Relaxed structures from a DFT study of Bi on Al's site in InAl7N8 (Cm)

They can include metastable forms and reference structures, such as a clean host or a free molecule. Learned potentials proposed many of the starting structures, and made any amorphous part.

A periodic cell (Al55BiIn8N64, charge -2), relaxed in r2SCAN:
128
Lattice="-10.1702 -6.3149 -0.003 10.1702 -6.3149 0.003 0.0301 -6.3149 10.9582" pbc="T T T"
Al -0.026 -9.481 0.041
N 1.913 -9.477 0.009
In -10.144 -6.316 0.007
N -8.032 -6.315 -0.002
Al -5.089 -6.315 0.016
N -3.147 -6.315 0.009
In -0.046 -6.315 0.004
N 2.058 -6.315 0.003
Al 5.034 -6.315 0.041
N 7.002 -6.315 0.024
N 1.914 -3.152 0.01
In 5.117 -3.179 0.002
In -5.053 -3.137 -0.002
Al -0.026 -3.148 0.041
Al -2.525 -11.008 0.907
Al 2.578 -11.037 0.942
Al -7.592 -7.907 0.94
Al 2.494 -7.893 0.947
Al 7.644 -7.937 0.91
Al 2.494 -4.738 0.948
N -0.647 -10.945 1.026
N -0.688 -8.017 1.013
Al -2.57 -7.896 0.951
N -5.718 -7.785 0.986
N 4.35 -7.783 0.971
N -5.718 -4.845 0.985
N 4.351 -4.848 0.971
Al -2.57 -4.735 0.951
N -0.688 -4.613 1.013
N -0.648 -1.685 1.027
N -3.378 -10.686 2.499
N 6.79 -8.259 2.503
N 1.969 -10.946 2.706
N -8.202 -7.998 2.704
Al 4.975 -7.9 2.731
Al 4.977 -4.731 2.732
Al 5.02 -11.085 2.765
Al 0.061 -11.038 2.767
Al -10.111 -7.905 2.765
Al -5.149 -7.86 2.762
Al -0.051 -7.926 2.755
N 1.841 -7.921 2.757
N -3.213 -7.817 2.763
N -3.213 -4.813 2.762
Al -0.051 -4.704 2.755
N 1.842 -4.709 2.757
N 4.21 -6.315 3.441
N -0.741 -9.493 3.518
N -5.899 -6.315 3.51
N -0.741 -3.136 3.518
Bi -2.729 -12.631 3.591
Al 7.534 -9.54 3.622
Al -2.637 -9.405 3.619
Al 2.389 -6.315 3.633
Al 2.246 -12.629 3.676
Al -7.587 -9.485 3.654
N -5.697 -9.462 3.685
Al 2.583 -9.459 3.657
N 4.473 -9.483 3.688
Al -2.527 -6.315 3.662
N -0.601 -6.314 3.668
N 0.169 -12.628 3.75
In 5.031 -12.63 5.449
In 5.185 -6.314 5.379
N -8.042 -9.479 5.493
Al -5.09 -9.503 5.51
N -3.13 -9.481 5.503
In 0.018 -9.463 5.463
N 2.128 -9.466 5.496
N 7.041 -9.464 5.506
Al 5.081 -9.441 5.513
N -2.995 -6.315 5.488
Al -0.035 -6.315 5.52
N 1.898 -6.315 5.504
In 0.019 -3.167 5.463
Al 0.121 -12.63 5.602
N 2.067 -12.63 5.652
N -2.933 -12.631 6.005
Al -7.596 -11.066 6.418
Al 7.623 -11.059 6.431
Al -2.547 -7.886 6.428
Al 2.574 -7.879 6.421
Al -2.468 -14.249 6.545
Al 2.604 -14.232 6.472
N -0.581 -14.123 6.52
N -0.581 -11.137 6.521
N -5.729 -10.971 6.473
Al -2.468 -11.011 6.545
Al 2.604 -11.027 6.472
N 4.479 -10.912 6.504
N -5.691 -8.032 6.501
N 4.441 -7.973 6.476
N -0.665 -7.779 6.497
N -0.666 -4.851 6.497
N -8.243 -11.076 8.233
Al -5.063 -11.036 8.213
Al 5.1 -11.026 8.243
N 7.015 -11.043 8.247
Al -5.071 -7.918 8.24
N -3.156 -7.901 8.244
Al 0.013 -7.87 8.231
N 1.927 -7.869 8.236
Al 5.107 -7.909 8.216
Al 0.013 -4.759 8.231
N -3.16 -14.281 8.312
Al 0.04 -14.202 8.256
N 1.945 -14.204 8.274
Al 0.04 -11.057 8.256
N 1.945 -11.055 8.274
N -3.16 -10.978 8.312
N -0.686 -12.63 8.99
N -5.775 -9.483 8.998
N 4.396 -9.462 9.001
N -0.687 -6.315 9.012
Al -2.461 -15.804 9.132
N -0.541 -15.801 9.145
Al 2.515 -15.799 9.138
Al -7.545 -12.63 9.123
N -5.627 -12.63 9.128
Al -2.585 -12.63 9.101
Al 2.606 -12.629 9.146
N 4.526 -12.63 9.14
Al 7.59 -12.63 9.137
Al -2.461 -9.456 9.132
N -0.541 -9.458 9.146
Al 2.515 -9.46 9.138
N -2.919 -15.767 10.914
N -2.919 -9.493 10.914

A periodic cell (Al55BiIn8N64, charge +1, atomic moments summing to 0.7 μB), relaxed in r2SCAN:
128
Lattice="-10.1702 -6.3149 -0.003 10.1702 -6.3149 0.003 0.0301 -6.3149 10.9582" pbc="T T T"
Al -0.025 -9.471 0.033
N 1.92 -9.48 0.023
N -8.042 -6.315 0.004
Al -5.096 -6.315 0.026
N -3.15 -6.315 0.021
N 2.098 -6.315 0
Al 5.043 -6.315 0.035
N 7.01 -6.315 0.035
Al -0.024 -3.159 0.033
N 1.92 -3.151 0.023
Al -2.533 -11.007 0.879
Al 2.575 -11.049 0.94
Al -7.595 -7.896 0.937
Al -2.536 -7.884 0.949
Al 2.519 -7.894 0.941
Al 7.637 -7.938 0.881
Al -2.535 -4.746 0.948
Al 2.519 -4.736 0.941
N -0.66 -10.946 1.026
N -0.657 -8.01 1.02
N -5.723 -7.782 1.004
N 4.388 -7.785 0.988
N -5.724 -4.848 1.004
N 4.388 -4.845 0.988
N -0.656 -4.62 1.02
N -0.66 -1.685 1.027
N -3.296 -10.816 2.619
N 6.874 -8.13 2.621
Al 0.082 -10.983 2.732
N 1.958 -11.018 2.748
N -8.211 -7.927 2.744
Al 4.987 -7.928 2.727
Al 4.987 -4.704 2.727
Al 0.083 -1.647 2.732
Al -5.098 -7.865 2.753
Al -0.002 -7.905 2.758
N 1.915 -7.913 2.767
N -3.18 -7.839 2.756
Al -5.098 -4.765 2.752
N -3.18 -4.792 2.755
Al -0.001 -4.725 2.759
N 1.916 -4.718 2.767
N -0.705 -9.48 3.521
N -5.795 -6.315 3.522
N 4.413 -6.315 3.51
N -0.705 -3.15 3.521
Bi -2.49 -12.63 3.613
Al 2.489 -6.315 3.648
N -0.26 -12.63 3.692
Al 2.491 -12.63 3.656
Al 7.579 -9.562 3.654
Al -7.575 -9.471 3.663
N -5.673 -9.453 3.676
Al 2.594 -9.474 3.666
N 4.497 -9.492 3.679
Al -2.591 -9.384 3.652
Al -2.486 -6.315 3.656
N -0.565 -6.315 3.669
N 2.002 -12.629 5.535
In -10.149 -9.47 5.477
N -8.042 -9.465 5.488
Al -5.093 -9.469 5.517
N -3.133 -9.472 5.5
In 0.021 -9.474 5.48
N 2.128 -9.479 5.491
Al 5.077 -9.475 5.52
N 7.037 -9.472 5.503
In -5.064 -6.315 5.473
N -2.95 -6.315 5.483
Al 0 -6.314 5.517
N 1.958 -6.314 5.505
In 5.006 -6.314 5.512
Al 0.094 -12.63 5.591
N -3.054 -12.629 5.708
Al 7.652 -11.062 6.442
Al -7.622 -11.038 6.442
Al -2.519 -7.881 6.439
Al 2.548 -7.905 6.445
Al -2.521 -14.248 6.497
Al 2.588 -14.218 6.45
N -0.644 -14.091 6.495
N -0.644 -11.168 6.495
Al -2.52 -11.011 6.496
Al 2.588 -11.04 6.45
N -5.746 -10.916 6.505
N 4.46 -10.937 6.499
N -5.711 -8.007 6.497
N 4.424 -8.028 6.508
N -0.64 -7.779 6.494
N -0.641 -4.85 6.494
Al 0.011 -14.193 8.245
N 1.922 -14.19 8.244
Al 5.094 -14.225 8.243
N -8.251 -11.068 8.246
Al 0.011 -11.066 8.245
N 1.922 -11.069 8.244
Al -5.085 -11.026 8.242
Al 5.094 -11.034 8.242
N 7.011 -11.034 8.246
N -3.16 -7.91 8.243
Al 0.008 -7.872 8.238
N 1.919 -7.876 8.249
Al 5.085 -7.918 8.245
Al 0.008 -4.757 8.237
N -3.171 -14.237 8.266
N -3.17 -11.022 8.266
N -0.697 -12.63 8.997
N -5.786 -9.468 9.001
N 4.384 -9.476 9.004
N -0.696 -6.315 9.009
Al -2.472 -15.788 9.123
N -0.555 -15.791 9.142
Al 2.498 -15.785 9.133
Al -7.561 -12.63 9.128
N -5.64 -12.629 9.137
Al -2.585 -12.63 9.134
Al 2.604 -12.63 9.133
N 4.527 -12.629 9.145
Al 7.588 -12.63 9.129
Al -2.472 -9.472 9.124
N -0.555 -9.468 9.142
Al 2.498 -9.474 9.133
N -2.936 -15.76 10.932
In -5.047 -9.47 10.945
N -2.937 -9.501 10.932
In 5.123 -9.476 10.948
In -10.122 -12.63 10.953
In 0.022 -12.63 10.953

A periodic cell (Al27BiIn4N32, charge -2), relaxed in r2SCAN:
64
Lattice="-5.0701 6.3149 5.4776 5.0701 6.3149 -5.4776 -5.1002 6.3149 -5.4806" pbc="T T T"
Al 0.063 11.031 -8.223
Bi -2.451 12.634 -7.648
N -0.743 9.513 -7.445
Al -2.642 9.436 -7.322
Al -2.641 15.835 -7.322
N -3.015 6.321 -5.48
Al -0.026 6.32 -5.47
In 5.039 6.322 -5.482
Al -5.099 9.515 -5.451
N -3.155 9.496 -5.463
In 0.036 9.473 -5.489
N 2.138 9.53 -5.48
In -4.991 12.636 -5.541
Al -5.099 15.755 -5.452
N -3.155 15.774 -5.464
N -3.077 12.635 -4.849
Al -2.56 7.904 -4.564
Al 2.564 7.904 -4.552
N -0.713 7.782 -4.536
N -5.704 8.049 -4.486
N -5.73 10.957 -4.466
N -5.731 14.314 -4.466
N -5.702 17.222 -4.487
Al -2.531 11.025 -4.406
N -0.634 11.141 -4.439
Al -2.532 14.245 -4.406
N 1.668 4.376 -2.957
N 1.67 8.265 -2.956
N -3.106 4.683 -2.76
Al -0.134 4.71 -2.767
Al -0.135 7.931 -2.768
N -3.106 7.958 -2.758
Al -5.006 7.929 -2.746
Al -5.089 11.029 -2.729
Al 0.002 11.068 -2.702
Al -5.089 14.243 -2.729
N -3.198 10.956 -2.608
N -3.198 14.315 -2.607
N -0.761 6.32 -1.977
N -5.812 9.445 -1.967
N -0.735 12.636 -1.974
Al -2.639 12.636 -1.882
N -0.603 3.139 -1.79
Al -2.484 3.186 -1.79
Al -2.744 6.32 -1.798
Al -2.484 9.455 -1.789
N -0.602 9.502 -1.791
Al -7.577 12.636 -1.814
N -5.664 12.636 -1.832
N -5.084 6.323 -1.746
N -2.932 9.427 -0.001
In -5.034 9.484 -0.01
N -3.174 12.637 -0.039
Al -5.015 6.32 0.116
N -3.071 6.321 0.125
Al -7.629 11.051 0.912
Al -2.505 11.054 0.926
N -5.782 11.174 0.943
Al -2.487 4.75 0.991
N -5.704 7.815 1.039
Al -2.486 7.892 0.99
N -3.157 4.807 2.798
N -3.157 7.836 2.798
Al -5.067 7.888 2.776

A periodic cell (Al27BiIn4N32, charge -1, atomic moments summing to 0.7 μB), relaxed in r2SCAN:
64
Lattice="-5.0701 6.3149 5.4776 5.0701 6.3149 -5.4776 -5.1002 6.3149 -5.4806" pbc="T T T"
Al 0.048 10.976 -8.185
Bi -2.51 12.602 -7.531
N -0.762 9.463 -7.414
Al -2.659 9.377 -7.294
Al -2.664 15.816 -7.297
N -0.071 12.594 -7.202
In 0 9.446 -5.457
N 2.102 9.485 -5.469
In -5.096 12.593 -5.483
Al -0.051 6.279 -5.43
N 1.892 6.279 -5.437
Al -5.13 9.453 -5.418
N -3.183 9.452 -5.436
Al -5.13 15.737 -5.417
N -3.183 15.736 -5.437
N -3.063 12.592 -5.059
N -0.727 7.747 -4.504
Al -2.577 7.86 -4.536
Al 2.525 7.899 -4.535
N -5.752 7.987 -4.434
N -5.757 10.899 -4.43
Al -2.556 10.989 -4.411
N -0.665 11.117 -4.415
Al -2.556 14.197 -4.413
N -5.756 14.289 -4.431
N -5.752 17.203 -4.432
N 1.673 4.368 -2.896
N 1.667 8.201 -2.904
N -3.127 4.633 -2.735
Al -0.152 4.669 -2.739
Al -5.023 7.897 -2.709
N -3.129 7.924 -2.731
Al -0.155 7.894 -2.739
Al -5.118 10.991 -2.693
Al -0.022 11.033 -2.675
Al -5.117 14.198 -2.694
N -3.217 10.963 -2.618
N -3.215 14.225 -2.62
N -0.775 6.28 -1.96
N -5.835 9.41 -1.938
N -0.749 12.595 -1.932
Al -2.509 3.124 -1.783
N -0.623 3.091 -1.765
Al -2.745 6.278 -1.789
Al -2.511 9.436 -1.782
N -0.626 9.469 -1.762
Al -7.599 12.597 -1.788
N -5.682 12.595 -1.796
Al -2.639 12.594 -1.808
In -5.072 9.428 0.017
N -2.97 9.391 0.011
N -8.106 12.596 0.024
In -0.046 12.591 0.032
Al -5.018 6.279 0.14
N -3.083 6.28 0.131
Al -7.647 11.015 0.938
Al -2.544 10.978 0.943
Al -2.519 4.703 1.008
Al -2.518 7.857 1.007
N -5.796 11.125 0.975
N -5.734 7.758 1.062
N -3.183 4.772 2.809
Al -5.092 7.84 2.802
N -3.182 7.794 2.808

A periodic cell (Al55BiIn8N64, charge -1, atomic moments summing to 0.7 μB), relaxed in r2SCAN:
128
Lattice="-10.1702 -6.3149 -0.003 10.1702 -6.3149 0.003 0.0301 -6.3149 10.9582" pbc="T T T"
In -5.046 -9.491 0.001
Al -0.019 -9.469 0.031
N 1.924 -9.475 0.017
In -10.151 -6.315 0.01
N -8.033 -6.315 0.004
Al -5.084 -6.314 0.027
N -3.141 -6.314 0.023
Al 5.037 -6.314 0.034
N 6.987 -6.314 0.005
Al -0.019 -3.16 0.031
N 1.923 -3.155 0.017
In -5.046 -3.138 0.001
Al -2.523 -11.032 0.924
Al 2.584 -11.041 0.939
Al -7.586 -7.903 0.937
Al 2.507 -7.892 0.941
Al 7.647 -7.91 0.928
Al 2.506 -4.738 0.941
N -0.631 -10.927 1.017
N -0.663 -8.01 1.022
Al -2.548 -7.896 0.958
N -5.713 -7.787 0.997
N 4.363 -7.779 0.983
N 4.362 -4.85 0.982
N -5.713 -4.842 0.997
Al -2.548 -4.732 0.958
N -0.663 -4.619 1.022
N -0.632 -1.702 1.017
N -3.375 -10.713 2.559
N 6.797 -8.225 2.568
Al 0.094 -11.007 2.74
N 1.977 -10.979 2.728
N -8.193 -7.965 2.725
Al -10.077 -7.937 2.738
Al 4.983 -7.935 2.725
Al 4.983 -4.693 2.724
Al 5.051 -11.082 2.766
Al -5.119 -7.863 2.763
Al -0.018 -7.913 2.763
N 1.898 -7.907 2.77
N -3.191 -7.819 2.767
N -3.192 -4.809 2.767
Al -0.017 -4.716 2.763
N 1.898 -4.722 2.769
Bi -2.437 -12.625 3.417
N -0.721 -9.489 3.516
N -5.851 -6.315 3.519
N 4.381 -6.314 3.504
N -0.721 -3.14 3.517
Al 7.544 -9.546 3.641
Al -2.626 -9.397 3.637
N -0.03 -12.63 3.723
Al 2.372 -12.63 3.667
Al -7.579 -9.476 3.668
Al 2.591 -9.468 3.67
N 4.477 -9.494 3.696
N -5.694 -9.45 3.693
Al -2.501 -6.314 3.665
N -0.576 -6.314 3.673
Al 2.482 -6.314 3.655
In -5.054 -12.63 5.47
In 5.073 -12.63 5.463
N -8.052 -9.469 5.495
Al -5.091 -9.481 5.521
N -3.134 -9.471 5.507
In 0.008 -9.476 5.475
N 2.119 -9.475 5.498
Al 5.079 -9.463 5.524
N 7.036 -9.474 5.511
In 10.179 -9.469 5.479
N -2.97 -6.314 5.492
Al -0.011 -6.314 5.52
N 1.938 -6.314 5.507
Al 0.101 -12.629 5.588
N 2.035 -12.629 5.593
N -3.033 -12.631 5.86
Al 7.639 -11.058 6.44
Al -7.609 -11.048 6.435
Al -2.531 -7.886 6.436
Al 2.561 -7.896 6.438
Al -2.511 -14.229 6.51
Al 2.595 -14.222 6.463
N -0.622 -14.1 6.508
N -0.622 -11.159 6.508
Al -2.512 -11.031 6.508
Al 2.595 -11.036 6.463
N -5.744 -10.936 6.497
N 4.467 -10.928 6.507
N -5.703 -8.016 6.504
N 4.426 -8.008 6.5
N -0.648 -7.778 6.497
N -0.648 -4.851 6.498
Al 0.021 -14.196 8.245
N -8.245 -11.073 8.244
Al 0.021 -11.062 8.245
Al -5.069 -11.028 8.233
Al 5.099 -11.03 8.246
N 7.015 -11.037 8.246
Al -5.071 -7.913 8.243
N -3.156 -7.907 8.243
Al 0.012 -7.871 8.239
N 1.925 -7.871 8.247
Al 5.101 -7.915 8.236
Al 0.012 -4.758 8.239
N -3.162 -14.263 8.298
N 1.931 -14.198 8.259
N 1.931 -11.061 8.259
N -3.161 -10.996 8.297
N -0.694 -12.629 8.992
N -5.775 -9.473 9.008
N 4.395 -9.471 9.012
N -0.69 -6.315 9.013
Al -2.463 -15.796 9.134
N -0.543 -15.792 9.141
Al 2.512 -15.791 9.137
Al -7.549 -12.63 9.13
N -5.629 -12.629 9.138
Al -2.588 -12.629 9.123
Al 2.603 -12.629 9.138
N 4.52 -12.629 9.139
Al 7.587 -12.629 9.132
Al -2.463 -9.462 9.134
N -0.543 -9.466 9.141
Al 2.511 -9.468 9.138
N -2.911 -15.774 10.932
N -2.911 -9.483 10.933
In -0.002 -12.63 10.955
N 2.103 -12.63 10.957

A periodic cell (Al27BiIn4N32, charge -1, atomic moments summing to 0.7 μB), relaxed in r2SCAN:
64
Lattice="-5.0701 6.3149 5.4776 5.0701 6.3149 -5.4776 -5.1002 6.3149 -5.4806" pbc="T T T"
Al 0.043 11.004 -8.208
N -0.764 9.499 -7.435
Al -2.676 9.462 -7.329
Bi -2.347 12.796 -7.262
Al -2.654 15.801 -7.316
N -3.042 6.319 -5.476
Al -0.056 6.318 -5.454
N 1.895 6.318 -5.452
In 5.023 6.319 -5.466
N -3.2 9.485 -5.46
In -0.019 9.491 -5.48
N 2.086 9.526 -5.504
N -3.208 15.788 -5.459
N -3.164 12.608 -5.163
Al -2.577 7.903 -4.575
Al 2.48 7.943 -4.574
N -0.733 7.787 -4.536
Al -2.586 11.02 -4.452
N -0.689 11.179 -4.455
Al -2.58 14.229 -4.476
N -5.795 8.004 -4.424
N -5.767 10.919 -4.441
N -5.764 14.347 -4.445
N -5.791 17.263 -4.437
N 1.665 4.454 -2.9
N 1.655 8.177 -2.93
N -3.133 4.65 -2.774
Al -0.138 4.718 -2.761
Al -0.167 7.916 -2.769
N -3.115 7.992 -2.774
Al -4.995 7.974 -2.726
Al -5.113 11.05 -2.711
N -3.211 11.029 -2.658
Al -0.03 11.072 -2.702
Al -5.121 14.241 -2.711
N -3.215 14.242 -2.669
N -0.807 6.318 -1.999
N -5.807 9.484 -1.964
N -0.745 12.636 -1.954
N -0.633 3.126 -1.778
Al -2.513 3.154 -1.827
N -4.997 6.32 -1.756
Al -2.805 6.316 -1.828
Al -2.509 9.492 -1.811
N -0.628 9.51 -1.79
Al -7.609 12.629 -1.814
N -5.688 12.642 -1.821
Al -2.631 12.637 -1.822
Al -0.048 3.157 0.048
In -0.133 6.314 -0.031
N -2.98 9.436 -0.016
In -5.089 9.466 0.004
Al -0.049 9.484 0.045
Al -4.953 6.325 0.14
N -3.046 6.319 0.134
Al -7.65 11.049 0.911
Al -2.586 11.014 0.95
N -5.804 11.17 0.949
Al -2.525 4.721 1.005
N -5.75 7.777 1.036
Al -2.527 7.919 1.006
N -3.19 4.784 2.794
N -3.188 7.84 2.798
Al -5.097 7.887 2.781

A periodic cell (Al55BiIn8N64, charge -1, atomic moments summing to 0.6 μB), relaxed in r2SCAN:
128
Lattice="-10.1702 -6.3149 -0.003 10.1702 -6.3149 0.003 0.0301 -6.3149 10.9582" pbc="T T T"
In -5.051 -9.489 0.004
Al -0.031 -9.478 0.043
N 1.914 -9.478 0.016
In 5.128 -9.447 0.011
In -10.146 -6.312 0.01
N -8.031 -6.312 0.005
Al -5.08 -6.312 0.027
N -3.138 -6.312 0.022
Al 5.039 -6.314 0.036
N 7.002 -6.314 0.017
Al -0.033 -3.143 0.041
N 1.913 -3.147 0.015
Al -2.552 -11.012 0.894
Al 2.597 -11.036 0.935
Al -7.579 -7.903 0.935
Al 2.506 -7.889 0.938
Al 7.621 -7.927 0.937
Al 2.497 -4.735 0.936
N -0.662 -10.948 1.044
N -0.662 -8.008 1.021
Al -2.547 -7.892 0.965
N -5.707 -7.783 0.994
N 4.358 -7.773 0.977
N -5.704 -4.841 0.993
N 4.35 -4.85 0.971
Al -2.549 -4.731 0.964
N -0.664 -4.612 1.023
N -0.657 -1.677 1.036
N -3.372 -10.768 2.53
N 6.806 -8.181 2.565
Al 0.127 -10.973 2.748
N 2.003 -10.955 2.713
N -8.181 -7.985 2.71
Al -10.072 -7.944 2.744
Al 5.015 -7.92 2.717
Al 4.993 -4.708 2.708
Al 5.054 -11.076 2.768
Al -5.114 -7.866 2.764
Al -0.004 -7.89 2.759
N 1.906 -7.896 2.764
N -3.183 -7.84 2.772
N -3.187 -4.802 2.771
Al -0.016 -4.712 2.765
N 1.898 -4.723 2.766
N -0.687 -9.454 3.508
N -5.857 -6.315 3.512
N 4.38 -6.312 3.499
N -0.712 -3.142 3.519
Al -2.602 -9.452 3.629
Al 7.546 -9.502 3.621
Al 2.483 -6.31 3.645
N 0.116 -12.625 3.718
Al 2.338 -12.63 3.657
Bi -2.285 -12.473 3.715
Al -7.57 -9.481 3.661
N -5.683 -9.462 3.687
Al 2.604 -9.454 3.667
N 4.486 -9.482 3.697
Al -2.501 -6.318 3.663
N -0.574 -6.305 3.673
In 5.068 -12.631 5.453
N -8.048 -9.466 5.493
Al -5.084 -9.479 5.514
N -3.138 -9.468 5.507
In 0.004 -9.482 5.473
N 2.118 -9.478 5.496
Al 5.087 -9.464 5.518
N 7.041 -9.475 5.507
In 10.18 -9.467 5.477
N -2.97 -6.316 5.491
Al -0.01 -6.315 5.517
N 1.945 -6.314 5.507
In 5.031 -6.322 5.478
Al 0.172 -12.627 5.609
N 2.074 -12.63 5.613
N -3.089 -12.657 5.799
Al 7.64 -11.062 6.433
Al -7.615 -11.041 6.438
Al -2.532 -7.886 6.432
Al 2.55 -7.904 6.442
Al -2.518 -14.247 6.495
Al 2.613 -14.229 6.468
N -0.628 -14.085 6.497
N -0.619 -11.176 6.508
Al -2.511 -11.035 6.471
Al 2.613 -11.029 6.467
N -5.745 -10.928 6.501
N 4.481 -10.926 6.507
N -5.691 -8.019 6.505
N 4.418 -8.022 6.509
N -0.646 -7.78 6.497
N -0.645 -4.85 6.498
Al 0.021 -14.195 8.244
N -8.245 -11.071 8.245
Al 0.024 -11.062 8.249
Al -5.068 -11.027 8.235
Al 5.106 -11.031 8.246
N 7.021 -11.037 8.247
Al -5.064 -7.914 8.244
N -3.151 -7.908 8.244
Al 0.011 -7.872 8.238
N 1.924 -7.871 8.249
Al 5.098 -7.917 8.24
Al 0.012 -4.758 8.239
N -3.16 -14.249 8.278
N 1.932 -14.199 8.258
N 1.935 -11.059 8.258
N -3.156 -11.014 8.267
N -0.691 -12.63 8.992
N -5.772 -9.473 9.012
N 4.396 -9.472 9.012
N -0.685 -6.314 9.014
Al -2.462 -15.79 9.122
N -0.545 -15.793 9.142
Al 2.511 -15.79 9.141
Al -7.548 -12.629 9.131
N -5.627 -12.629 9.136
Al -2.581 -12.629 9.127
Al 2.606 -12.629 9.137
N 4.527 -12.63 9.139
Al 7.594 -12.632 9.136
Al -2.462 -9.472 9.12
N -0.544 -9.466 9.141
Al 2.51 -9.468 9.141
N -2.914 -15.757 10.916
N -2.908 -9.493 10.919
In -0.003 -12.625 10.955
N 2.099 -12.628 10.952

A periodic cell (Al27BiIn4N32, charge +2), relaxed in HSE06:
64
Lattice="-5.0701 6.3149 5.4776 5.0701 6.3149 -5.4776 -5.1002 6.3149 -5.4806" pbc="T T T"
Al 0.039 10.97 -8.242
N -0.742 9.488 -7.434
Al -2.618 9.387 -7.29
Bi -2.518 12.63 -7.309
N -0.421 12.63 -7.284
N -3.171 9.477 -5.457
In -0.008 9.48 -5.488
N 2.091 9.492 -5.484
N -3.171 15.784 -5.457
Al -0.044 6.316 -5.449
N 1.915 6.315 -5.441
Al -5.124 9.47 -5.447
Al -5.124 15.79 -5.447
N -3.074 12.63 -5.31
Al 2.55 7.92 -4.612
N -0.677 7.792 -4.492
Al -2.546 7.883 -4.547
N -5.754 7.991 -4.467
N -5.759 10.917 -4.452
Al -2.549 10.995 -4.458
N -0.677 11.164 -4.472
N -5.759 14.344 -4.452
Al -2.549 14.266 -4.458
N -5.754 17.269 -4.467
N 1.832 4.622 -2.796
Al -5.031 7.975 -2.765
N 1.832 8.009 -2.796
N -3.149 4.719 -2.725
Al -0.115 4.719 -2.744
N -3.149 7.912 -2.725
Al -0.115 7.912 -2.744
Al -5.112 11.035 -2.711
N -3.2 11.024 -2.689
Al -0.032 11.079 -2.716
Al -5.112 14.226 -2.711
N -3.2 14.236 -2.689
N -0.672 6.315 -1.955
N -5.812 9.458 -1.956
N -0.734 12.63 -1.954
N -0.593 3.145 -1.811
Al -2.502 3.157 -1.82
Al -2.587 6.316 -1.835
Al -2.502 9.474 -1.82
N -0.593 9.486 -1.811
Al -7.688 9.559 -1.813
Al -7.591 12.631 -1.833
N -5.672 12.63 -1.82
Al -2.617 12.63 -1.824
N -3.109 6.315 0.028
In -0.111 6.316 0.045
In -5.078 9.465 -0.01
N -2.979 9.454 -0.006
N -8.058 12.63 -0.007
Al -5.02 6.316 0.12
Al -2.52 11.026 0.866
Al -7.616 11.063 0.931
Al -2.532 4.723 0.966
N -5.747 7.783 1.005
Al -2.532 7.908 0.966
N -5.747 11.154 0.986
N -3.187 4.772 2.759
Al -5.102 7.867 2.761
N -3.187 7.859 2.758
In -5.053 6.316 5.458

A periodic cell (Al27BiIn4N32, charge +1, net moment 1 μB), relaxed in HSE06:
64
Lattice="-5.0701 6.3149 5.4776 5.0701 6.3149 -5.4776 -5.1002 6.3149 -5.4806" pbc="T T T"
Al 0.055 10.987 -8.235
N -0.738 9.49 -7.443
Al -2.626 9.393 -7.316
Bi -2.499 12.63 -7.347
N -0.293 12.63 -7.275
Al -0.037 6.315 -5.457
Al -5.122 9.47 -5.452
N -3.169 9.48 -5.469
In -0.003 9.484 -5.496
N 2.097 9.507 -5.504
Al -5.122 15.79 -5.452
N -3.169 15.78 -5.469
N 1.919 6.315 -5.445
N -3.074 12.63 -5.27
Al -2.546 7.888 -4.564
Al 2.539 7.939 -4.602
N -0.684 7.792 -4.514
N -5.754 7.994 -4.465
N -5.752 10.92 -4.461
Al -2.549 11.012 -4.465
N -0.667 11.165 -4.475
Al -2.549 14.248 -4.465
N -5.752 14.34 -4.461
N -5.754 17.266 -4.465
N 1.785 4.529 -2.852
N 1.785 8.101 -2.852
Al -0.108 4.706 -2.763
Al -0.108 7.925 -2.763
Al -5.015 7.959 -2.758
N -3.127 4.706 -2.746
N -3.127 7.924 -2.746
Al -5.107 11.031 -2.721
N -3.197 11.02 -2.687
Al -0.024 11.079 -2.722
Al -5.107 14.229 -2.721
N -3.197 14.24 -2.687
N -0.675 6.315 -1.977
N -5.808 9.455 -1.966
N -0.733 12.63 -1.96
N -0.597 3.134 -1.812
Al -2.497 3.156 -1.83
Al -2.601 6.315 -1.845
Al -2.497 9.474 -1.83
N -0.597 9.496 -1.812
Al -7.696 9.553 -1.839
Al -7.587 12.63 -1.837
N -5.666 12.63 -1.828
Al -2.616 12.63 -1.828
N -3.082 6.315 0.034
In -0.084 6.315 0.02
N -2.973 9.438 -0.026
In -5.073 9.461 -0.018
N -8.068 12.63 -0.015
Al -5.001 6.315 0.1
Al -2.531 11.007 0.876
Al -7.616 11.057 0.914
Al -2.521 4.728 0.961
N -5.737 7.78 1.002
Al -2.521 7.903 0.961
N -5.754 11.154 0.963
N -3.179 4.788 2.754
N -3.179 7.842 2.754
Al -5.094 7.866 2.755
In -5.067 6.315 5.46
